Relaxed structures from a DFT study of a free-standing (010) film of 12 cation layers cut from polar orthorhombic (Pca21) HfO2; polar axis c, bare

They can include metastable forms, forms that only their symmetry keeps from distorting, and reference structures, such as a clean host or a free molecule. Many lattices were held, and may come from another functional. Learned potentials proposed many of the starting structures, and made any amorphous part.

A film (24 Hf and 48 O atoms), relaxed in r2SCAN+rVV10:
72
Lattice="5.0381 0 0 0 5.2247 0 0 0 43.2" pbc="T T F"
O 4.481 0.785 7
O 1.961 1.827 7.001
Hf 1.106 0.34 7.98
Hf 3.625 2.272 7.98
O 4.933 3.808 8.798
O 2.414 4.029 8.798
O 2.479 1.294 9.403
O 4.999 1.318 9.403
Hf 1.196 2.84 10.229
Hf 3.715 4.997 10.23
O 3.067 3.279 11.187
O 0.548 4.557 11.187
O 3.101 0.655 11.973
O 0.582 1.957 11.973
Hf 1.232 0.186 12.921
Hf 3.751 2.427 12.921
O 5.003 3.853 13.868
O 2.484 3.983 13.868
O 5.003 1.238 14.294
O 2.484 1.374 14.295
Hf 1.225 2.789 15.241
Hf 3.744 5.048 15.241
O 3.066 3.294 16.218
O 0.546 4.542 16.218
O 3.069 0.682 16.955
O 0.55 1.931 16.954
Hf 1.231 0.174 17.929
Hf 3.75 2.439 17.929
O 5.009 3.843 18.887
O 2.49 3.994 18.886
O 5.01 1.231 19.299
O 2.49 1.382 19.299
Hf 1.23 2.785 20.256
Hf 3.749 5.052 20.256
O 3.066 3.297 21.233
O 0.546 4.541 21.234
O 3.065 0.684 21.966
O 0.546 1.929 21.966
Hf 1.229 0.173 22.943
Hf 3.748 2.44 22.943
O 5.008 3.843 23.901
O 2.489 3.995 23.9
O 5.008 1.231 24.313
O 2.489 1.382 24.313
Hf 1.229 2.787 25.271
Hf 3.748 5.052 25.271
O 3.067 3.295 26.245
O 0.548 4.544 26.245
O 3.063 0.683 26.982
O 0.543 1.931 26.982
Hf 1.222 0.178 27.958
Hf 3.741 2.436 27.959
O 5 3.852 28.905
O 2.48 3.987 28.905
O 4.999 1.243 29.331
O 2.48 1.372 29.332
Hf 1.228 2.8 30.279
Hf 3.747 5.041 30.279
O 3.097 3.269 31.226
O 0.578 4.571 31.227
O 3.063 0.669 32.013
O 0.543 1.947 32.013
Hf 1.191 0.23 32.97
Hf 3.71 2.386 32.97
O 2.474 3.908 33.797
O 4.993 3.933 33.797
O 4.927 1.198 34.402
O 2.408 1.419 34.401
Hf 1.101 2.955 35.22
Hf 3.62 4.887 35.22
O 4.476 3.401 36.2
O 1.956 4.442 36.199

A film (24 Hf and 48 O atoms), relaxed in r2SCAN+rVV10:
72
Lattice="5.0381 0 0 0 5.2247 0 0 0 43.6" pbc="T T F"
O 4.493 0.785 7.018
O 1.973 1.823 7.018
Hf 1.117 0.337 7.999
Hf 3.636 2.27 7.999
O 4.943 3.806 8.816
O 2.424 4.027 8.816
O 2.49 1.292 9.421
O 5.009 1.315 9.422
Hf 1.206 2.838 10.249
Hf 3.725 4.995 10.249
O 3.075 3.277 11.206
O 0.556 4.555 11.206
O 3.109 0.652 11.992
O 0.589 1.956 11.992
Hf 1.238 0.184 12.94
Hf 3.757 2.425 12.94
O 5.009 3.852 13.888
O 2.49 3.982 13.888
O 5.009 1.236 14.314
O 2.49 1.372 14.314
Hf 1.23 2.787 15.261
Hf 3.749 5.046 15.261
O 3.069 3.293 16.237
O 0.549 4.54 16.237
O 3.073 0.679 16.974
O 0.554 1.929 16.974
Hf 1.234 0.171 17.948
Hf 3.753 2.437 17.948
O 5.012 3.841 18.906
O 2.493 3.992 18.906
O 5.012 1.228 19.317
O 2.493 1.38 19.317
Hf 1.233 2.783 20.276
Hf 3.752 5.05 20.275
O 3.066 3.295 21.253
O 0.546 4.537 21.253
O 3.066 0.683 21.984
O 0.547 1.926 21.984
Hf 1.232 0.17 22.962
Hf 3.751 2.438 22.962
O 5.01 3.84 23.921
O 2.491 3.993 23.919
O 5.01 1.227 24.33
O 2.491 1.38 24.331
Hf 1.23 2.782 25.29
Hf 3.75 5.05 25.289
O 3.065 3.294 26.265
O 0.545 4.537 26.269
O 3.059 0.679 26.999
O 0.548 1.923 26.996
Hf 1.232 0.165 27.979
Hf 3.743 2.432 27.973
O 4.997 3.837 28.925
O 2.491 3.985 28.945
O 5.002 1.225 29.324
O 2.495 1.377 29.366
Hf 1.213 2.797 30.286
Hf 3.763 5.063 30.325
O 2.997 3.299 31.315
O 0.571 4.53 31.252
O 0.471 1.821 31.947
O 3.083 0.572 32.084
Hf 3.833 2.493 32.922
Hf 1.229 0.237 33.038
O 5.031 3.913 33.727
O 2.308 1.828 34.064
O 4.893 1.4 34.589
O 2.268 4.456 34.685
Hf 1.019 2.996 35.444
Hf 3.45 0.472 35.676
O 4.73 4.254 36.356
O 2.226 1.766 36.582

A film (24 Hf and 48 O atoms), relaxed in r2SCAN+rVV10:
72
Lattice="5.0381 0 0 0 5.2247 0 0 0 43.2" pbc="T T F"
O 4.487 0.787 6.983
O 1.967 1.823 6.983
Hf 1.11 0.339 7.964
Hf 3.629 2.271 7.964
O 4.937 3.807 8.782
O 2.418 4.028 8.782
O 2.483 1.293 9.388
O 5.002 1.317 9.388
Hf 1.199 2.839 10.214
Hf 3.718 4.996 10.215
O 3.07 3.278 11.172
O 0.551 4.556 11.172
O 3.103 0.653 11.958
O 0.584 1.957 11.958
Hf 1.233 0.185 12.906
Hf 3.752 2.426 12.906
O 5.004 3.852 13.854
O 2.485 3.983 13.854
O 5.005 1.237 14.279
O 2.486 1.373 14.28
Hf 1.225 2.788 15.227
Hf 3.745 5.047 15.227
O 3.064 3.294 16.203
O 0.545 4.541 16.203
O 3.067 0.681 16.94
O 0.548 1.93 16.939
Hf 1.228 0.173 17.914
Hf 3.747 2.438 17.914
O 5.005 3.843 18.872
O 2.486 3.993 18.872
O 5.006 1.229 19.284
O 2.487 1.381 19.284
Hf 1.226 2.784 20.242
Hf 3.745 5.052 20.242
O 3.059 3.297 21.219
O 0.54 4.539 21.219
O 3.058 0.684 21.951
O 0.538 1.927 21.951
Hf 1.222 0.172 22.929
Hf 3.741 2.439 22.929
O 5 3.842 23.887
O 2.481 3.994 23.887
O 5 1.23 24.298
O 2.481 1.381 24.298
Hf 1.221 2.785 25.257
Hf 3.74 5.051 25.257
O 3.057 3.294 26.232
O 0.538 4.542 26.232
O 3.052 0.682 26.968
O 0.533 1.929 26.967
Hf 1.213 0.177 27.944
Hf 3.732 2.435 27.944
O 4.991 3.849 28.893
O 2.472 3.988 28.893
O 4.989 1.239 29.317
O 2.47 1.373 29.317
Hf 1.217 2.799 30.266
Hf 3.736 5.038 30.266
O 3.085 3.268 31.218
O 0.565 4.569 31.218
O 3.038 0.664 31.995
O 0.519 1.949 31.995
Hf 1.173 0.232 32.962
Hf 3.692 2.381 32.962
O 2.365 3.897 33.783
O 4.884 3.941 33.783
O 2.466 1.29 34.404
O 4.985 1.323 34.405
Hf 1.224 2.945 35.217
Hf 3.743 4.893 35.217
O 2.846 3.437 36.217
O 0.327 4.4 36.217

A film (24 Hf and 48 O atoms), relaxed in r2SCAN+rVV10:
72
Lattice="5.0381 0 0 0 5.2247 0 0 0 43.9" pbc="T T F"
O 2.226 4.391 6.998
O 4.73 1.654 7.227
Hf 3.45 3.099 7.905
Hf 1.02 0.397 8.138
O 2.27 1.858 8.897
O 4.895 4.025 8.992
O 2.309 4.455 9.516
O 5.034 1.313 9.855
Hf 1.23 2.863 10.542
Hf 3.835 5.119 10.657
O 3.086 3.198 11.494
O 0.474 4.449 11.631
O 2.998 0.7 12.264
O 0.574 1.933 12.328
Hf 1.213 0.198 13.292
Hf 3.762 2.464 13.253
O 2.494 4.001 14.208
O 5.001 3.851 14.252
O 2.49 1.384 14.634
O 4.995 1.238 14.652
Hf 1.231 2.791 15.596
Hf 3.742 5.057 15.602
O 3.061 3.303 16.572
O 0.55 4.551 16.575
O 3.065 0.693 17.311
O 0.546 1.939 17.306
Hf 1.227 0.183 18.284
Hf 3.747 2.449 18.284
O 5.006 3.853 19.239
O 2.488 4.004 19.239
O 5.006 1.242 19.652
O 2.487 1.393 19.653
Hf 1.227 2.796 20.608
Hf 3.746 5.063 20.608
O 3.064 3.307 21.583
O 0.545 4.553 21.583
O 3.064 0.695 22.317
O 0.544 1.941 22.317
Hf 1.226 0.184 23.292
Hf 3.745 2.451 23.292
O 5.004 3.854 24.248
O 2.485 4.005 24.246
O 5.005 1.241 24.661
O 2.486 1.392 24.661
Hf 1.225 2.795 25.616
Hf 3.745 5.062 25.616
O 3.063 3.305 26.589
O 0.543 4.551 26.594
O 3.058 0.691 27.327
O 0.547 1.938 27.324
Hf 1.227 0.178 28.304
Hf 3.738 2.444 28.298
O 4.991 3.85 29.248
O 2.486 3.996 29.266
O 4.997 1.238 29.648
O 2.49 1.388 29.692
Hf 1.209 2.81 30.608
Hf 3.758 5.076 30.647
O 2.994 3.312 31.636
O 0.57 4.545 31.572
O 0.47 1.836 32.269
O 3.082 0.585 32.406
Hf 3.83 2.506 33.243
Hf 1.225 0.251 33.358
O 5.029 3.926 34.045
O 2.305 1.844 34.384
O 4.89 1.413 34.908
O 2.265 4.471 35.004
Hf 1.016 3.01 35.762
Hf 3.446 0.487 35.995
O 4.726 4.267 36.673
O 2.222 1.78 36.902

A film (24 Hf and 48 O atoms), relaxed in r2SCAN+rVV10:
72
Lattice="5.0381 0 0 0 5.2247 0 0 0 43.6" pbc="T T F"
O 2.889 0.812 7.002
O 0.369 1.778 7.002
Hf 1.265 0.321 8.001
Hf 3.784 2.269 8
O 2.507 3.892 8.814
O 5.027 3.924 8.814
O 2.405 1.275 9.434
O 4.925 1.316 9.434
Hf 1.212 2.833 10.256
Hf 3.731 4.983 10.256
O 3.076 3.266 11.224
O 0.556 4.55 11.224
O 3.12 0.646 11.999
O 0.601 1.946 11.999
Hf 1.253 0.177 12.952
Hf 3.772 2.416 12.952
O 5.024 3.841 13.902
O 2.505 3.976 13.902
O 5.026 1.226 14.325
O 2.507 1.366 14.325
Hf 1.246 2.779 15.274
Hf 3.765 5.038 15.274
O 3.083 3.286 16.252
O 0.564 4.531 16.252
O 3.086 0.673 16.987
O 0.567 1.92 16.986
Hf 1.249 0.164 17.962
Hf 3.768 2.43 17.962
O 5.027 3.834 18.921
O 2.508 3.985 18.921
O 5.027 1.221 19.332
O 2.508 1.373 19.332
Hf 1.247 2.776 20.29
Hf 3.766 5.043 20.29
O 3.082 3.288 21.268
O 0.562 4.53 21.268
O 3.081 0.676 21.999
O 0.562 1.919 21.999
Hf 1.246 0.163 22.977
Hf 3.765 2.431 22.977
O 5.025 3.834 23.937
O 2.506 3.986 23.935
O 5.025 1.22 24.346
O 2.506 1.373 24.347
Hf 1.245 2.775 25.306
Hf 3.765 5.043 25.306
O 3.079 3.287 26.281
O 0.56 4.53 26.286
O 3.074 0.673 27.016
O 0.562 1.916 27.013
Hf 1.247 0.159 27.995
Hf 3.758 2.425 27.989
O 5.012 3.83 28.942
O 2.507 3.978 28.961
O 5.017 1.219 29.341
O 2.51 1.37 29.383
Hf 1.228 2.791 30.303
Hf 3.778 5.057 30.342
O 3.012 3.293 31.332
O 0.586 4.524 31.269
O 0.487 1.815 31.964
O 3.098 0.566 32.1
Hf 3.849 2.487 32.939
Hf 1.244 0.231 33.055
O 0.009 3.907 33.744
O 2.323 1.821 34.081
O 4.909 1.394 34.606
O 2.284 4.448 34.702
Hf 1.035 2.989 35.46
Hf 3.466 0.465 35.693
O 4.746 4.247 36.373
O 2.242 1.759 36.598

A film (24 Hf and 48 O atoms), relaxed in r2SCAN+rVV10:
72
Lattice="5.0381 0 0 0 5.2247 0 0 0 43.3" pbc="T T F"
O 2.863 0.826 7.013
O 0.344 1.789 7.012
Hf 1.241 0.334 8.012
Hf 3.76 2.282 8.012
O 2.485 3.904 8.825
O 5.004 3.936 8.825
O 2.382 1.287 9.446
O 4.901 1.329 9.446
Hf 1.19 2.846 10.268
Hf 3.709 4.995 10.268
O 3.054 3.278 11.236
O 0.535 4.562 11.236
O 3.1 0.658 12.012
O 0.58 1.958 12.012
Hf 1.233 0.188 12.964
Hf 3.752 2.428 12.964
O 5.004 3.853 13.915
O 2.485 3.987 13.914
O 5.007 1.238 14.338
O 2.487 1.378 14.338
Hf 1.227 2.791 15.287
Hf 3.746 5.05 15.287
O 3.064 3.298 16.265
O 0.545 4.543 16.265
O 3.068 0.685 17
O 0.549 1.931 16.999
Hf 1.232 0.175 17.976
Hf 3.751 2.441 17.976
O 5.011 3.844 18.936
O 2.492 3.997 18.936
O 5.011 1.232 19.346
O 2.492 1.385 19.346
Hf 1.232 2.787 20.306
Hf 3.751 5.055 20.306
O 3.065 3.3 21.285
O 0.546 4.542 21.285
O 3.065 0.687 22.015
O 0.546 1.929 22.015
Hf 1.231 0.175 22.994
Hf 3.751 2.442 22.994
O 5.011 3.844 23.954
O 2.491 3.997 23.954
O 5.01 1.232 24.364
O 2.491 1.385 24.364
Hf 1.231 2.788 25.324
Hf 3.75 5.054 25.324
O 3.067 3.298 26.3
O 0.548 4.544 26.301
O 3.063 0.686 27.035
O 0.544 1.931 27.035
Hf 1.225 0.179 28.013
Hf 3.744 2.438 28.013
O 5.004 3.851 28.962
O 2.485 3.991 28.962
O 5.002 1.241 29.385
O 2.483 1.375 29.386
Hf 1.23 2.801 30.336
Hf 3.749 5.041 30.336
O 3.097 3.271 31.288
O 0.578 4.571 31.288
O 3.052 0.666 32.064
O 0.532 1.951 32.064
Hf 1.187 0.234 33.032
Hf 3.706 2.384 33.032
O 2.379 3.9 33.854
O 4.898 3.943 33.854
O 2.482 1.293 34.475
O 5.001 1.325 34.475
Hf 1.238 2.947 35.288
Hf 3.757 4.895 35.288
O 2.86 3.439 36.287
O 0.341 4.402 36.288
